Relaxed structures from a DFT study of interstitial F next to interstitial F in HfO2 (P21/c)

They can include metastable forms, forms that only their symmetry keeps from distorting, and reference structures, such as a clean host or a free molecule. Many lattices were held, and may come from another functional. Learned potentials proposed many of the starting structures, and made any amorphous part.

A supercell with the defect (2 F, 48 Hf and 96 O atoms, charge -2), relaxed in r2SCAN:
146
Lattice="-4.2489 10.3633 -5.2169 4.2489 10.3633 5.2169 11.0918 -5.1816 -5.2374" pbc="T T T"
Hf 7.739 5.347 -8.933
O 6.215 6.529 -7.966
O 6.667 3.826 -7.694
O 6.67 9.043 -7.728
O 8.494 0.907 -7.064
O 3.403 6.049 -7.025
O 8.504 6.104 -7.034
Hf 5.123 4.985 -6.762
Hf 5.095 10.148 -6.74
Hf 7.29 2.369 -6.307
Hf 2.187 7.549 -6.332
Hf 7.324 7.584 -6.315
O 9.015 -1.706 -6.04
O 3.952 3.48 -6.044
O 8.99 3.489 -5.958
O 3.921 8.643 -6.038
O 9.01 8.712 -6.001
O -1.491 9.089 -5.627
O 10.851 -3.941 -5.367
O 10.846 1.257 -5.364
O 5.76 6.462 -5.351
O 0.612 11.576 -5.359
O 10.948 11.66 -5.384
O 5.729 1.261 -5.33
O 0.601 6.461 -5.345
O 10.849 6.46 -5.324
O 5.768 11.656 -5.327
O 6.235 3.933 -5.093
O 1.075 9.071 -5.127
O 6.23 9.151 -5.096
O 8.334 11.638 -4.827
O -2.167 12.015 -4.454
O 8.055 1.697 -4.421
O 2.939 6.906 -4.437
O 8.069 6.899 -4.422
O 2.922 12.084 -4.416
Hf 9.665 13.114 -4.162
Hf 9.772 -2.373 -4.149
Hf 4.649 2.821 -4.13
Hf 9.756 2.804 -4.133
Hf 4.668 8.003 -4.144
Hf 9.776 8.01 -4.121
Hf -0.473 8.057 -4.084
Hf -0.482 13.142 -4.14
Hf 4.656 13.178 -4.123
Hf 11.997 0.213 -3.772
Hf 6.854 0.204 -3.688
Hf 1.751 5.415 -3.726
Hf 6.881 5.4 -3.703
Hf 11.987 5.4 -3.696
Hf 1.748 10.578 -3.714
Hf 6.946 10.644 -3.667
Hf 11.985 10.605 -3.732
Hf 6.903 15.745 -3.718
O 8.72 14.812 -3.493
O 8.606 -0.869 -3.418
O 3.486 4.347 -3.433
O 8.585 4.298 -3.4
O 3.451 9.48 -3.434
O 3.439 14.678 -3.43
O 8.569 9.44 -3.335
O -1.72 9.4 -3.198
F 7.472 12.759 -3.071
O 10.421 1.309 -2.746
O 5.321 1.361 -2.718
O 0.194 6.527 -2.721
O 5.308 6.508 -2.747
O 10.414 6.51 -2.723
O 0.173 11.684 -2.727
O 5.241 11.667 -2.74
O 10.379 11.668 -2.738
O 5.397 16.834 -2.747
O 5.85 -1.303 -2.498
O 10.897 3.836 -2.516
O 0.678 3.854 -2.514
O 5.784 3.856 -2.491
O 5.771 9.003 -2.52
O 10.919 9.026 -2.501
O 0.67 9.054 -2.491
O 0.628 14.197 -2.489
O 5.694 14.257 -2.49
O 12.812 0.963 -2.04
O 2.523 0.923 -1.903
O 7.641 0.884 -1.803
O 7.606 6.016 -1.805
O 2.507 6.066 -1.838
O 12.735 6.055 -1.815
O 2.486 11.232 -1.82
O 2.372 16.279 -1.745
Hf 4.146 -0.28 -1.57
O 7.483 10.969 -1.572
Hf 9.341 4.949 -1.512
Hf -0.895 4.963 -1.542
Hf 4.211 4.963 -1.535
Hf 9.306 10.092 -1.457
Hf -0.905 10.15 -1.465
Hf 4.237 10.16 -1.549
Hf 4.188 15.345 -1.519
Hf -0.896 15.379 -1.521
Hf 11.565 2.306 -1.153
Hf 6.49 12.76 -1.165
Hf 1.316 2.353 -1.117
Hf 6.424 2.36 -1.093
Hf 6.443 7.542 -1.108
Hf 1.336 7.559 -1.105
Hf 11.538 7.558 -1.088
Hf 1.319 12.736 -1.089
Hf 1.428 17.977 -1.075
O 3.023 3.464 -0.816
O 8.153 3.458 -0.801
O 13.199 3.48 -0.803
O 8.22 8.488 -0.82
O 3.037 8.667 -0.817
O 3.043 13.797 -0.815
O 4.857 6.431 -0.145
O 9.994 6.416 -0.109
O 4.866 11.632 -0.141
O 0.243 3.904 0.087
O 5.332 3.901 0.114
O 10.49 3.903 0.108
O 0.246 9.107 0.126
O 5.363 9.103 0.092
O 10.475 9.094 0.121
O 0.241 14.304 0.13
O 5.347 14.311 0.088
O 0.144 19.43 0.146
O 2.102 6.875 0.72
O 7.139 6.884 0.807
O 12.297 6.93 0.794
O 2.077 12.069 0.803
O 7.12 12.239 0.799
O 2.142 17.247 0.782
Hf 3.802 7.994 1.069
Hf 8.851 7.967 1.144
Hf 3.803 13.168 1.067
Hf 6.035 10.635 1.436
Hf 5.969 5.378 1.524
O 7.859 9.759 1.55
O 2.588 4.26 1.796
O 2.598 9.457 1.826
O 2.606 14.672 1.794
O 4.425 6.538 2.456
O 4.422 11.7 2.48
O 4.962 9.059 2.716
F 7.867 7.969 3.05
Hf 3.356 10.121 3.711
